Relaxed surfaces of LaSiP2F (Pca21)

Miller indices refer to the conventional cell with roughly a = 5.9 Å, b = 10.9 Å, c = 5.8 Å. A slab's termination, or an adsorbate's site, needn't be the most stable one. Unless it was free, the lattice is the bulk crystal's, which may come from another functional.

A (110) slab (8 F, 8 La, 16 P and 8 Si atoms), relaxed in r2SCAN:
40
Lattice="5.8278 0 0 0 12.6932 0 0 0 24.7186" pbc="T T F"
P 2.777 6.97 7.524
La 2.888 0.139 8.236
P 5.815 11.998 8.224
Si 0.778 6.798 8.31
P 5.754 4.892 8.508
F 4.195 2.15 8.62
F 1.588 2.125 8.655
La 2.846 4.226 9.119
Si 3.362 7.876 9.475
P 2.733 10.079 9.534
P 5.595 8.237 9.617
Si 0.485 10.385 9.602
La 5.784 1.486 10.485
P 2.844 0.524 11.107
F 1.449 3.514 11.124
F 4.331 3.513 11.139
P 2.865 6.519 11.141
Si 3.408 11.126 11.414
La 5.772 5.663 11.562
P 5.654 11.25 11.562
La 2.858 2.779 13.157
P 2.74 9.886 13.156
Si 0.494 10.01 13.305
P 5.779 1.924 13.578
F 1.417 4.93 13.58
F 4.362 4.928 13.594
P 5.758 7.919 13.612
La 2.87 6.957 14.233
P 2.681 0.206 15.102
Si 3.399 10.751 15.116
Si 0.448 0.567 15.243
P 5.647 11.057 15.184
La 5.76 4.217 15.6
F 1.281 6.292 16.099
F 4.502 6.317 16.064
P 2.84 3.551 16.21
Si 3.692 1.645 16.408
La 5.802 8.303 16.483
P 2.901 9.138 16.495
P 5.691 1.473 17.194

A (010) slab (4 F, 4 La, 8 P and 4 Si atoms), relaxed in r2SCAN:
20
Lattice="5.8278 0 0 0 5.9768 0 0 0 26.8021" pbc="T T F"
F 1.467 1.436 8.032
F 4.381 1.552 8.032
La 5.793 0.257 9.402
La 2.879 2.732 9.402
P 5.786 3.083 10.283
P 2.872 5.882 10.283
Si 0.494 3.585 12.341
Si 3.407 5.38 12.341
P 2.731 3.262 12.494
P 5.645 5.703 12.494
P 2.731 0.274 14.308
P 5.645 2.715 14.308
Si 0.494 0.597 14.461
Si 3.407 2.391 14.461
P 5.786 0.095 16.519
P 2.872 2.893 16.519
La 5.793 3.245 17.4
La 2.879 5.72 17.4
F 1.467 4.425 18.77
F 4.381 4.541 18.77
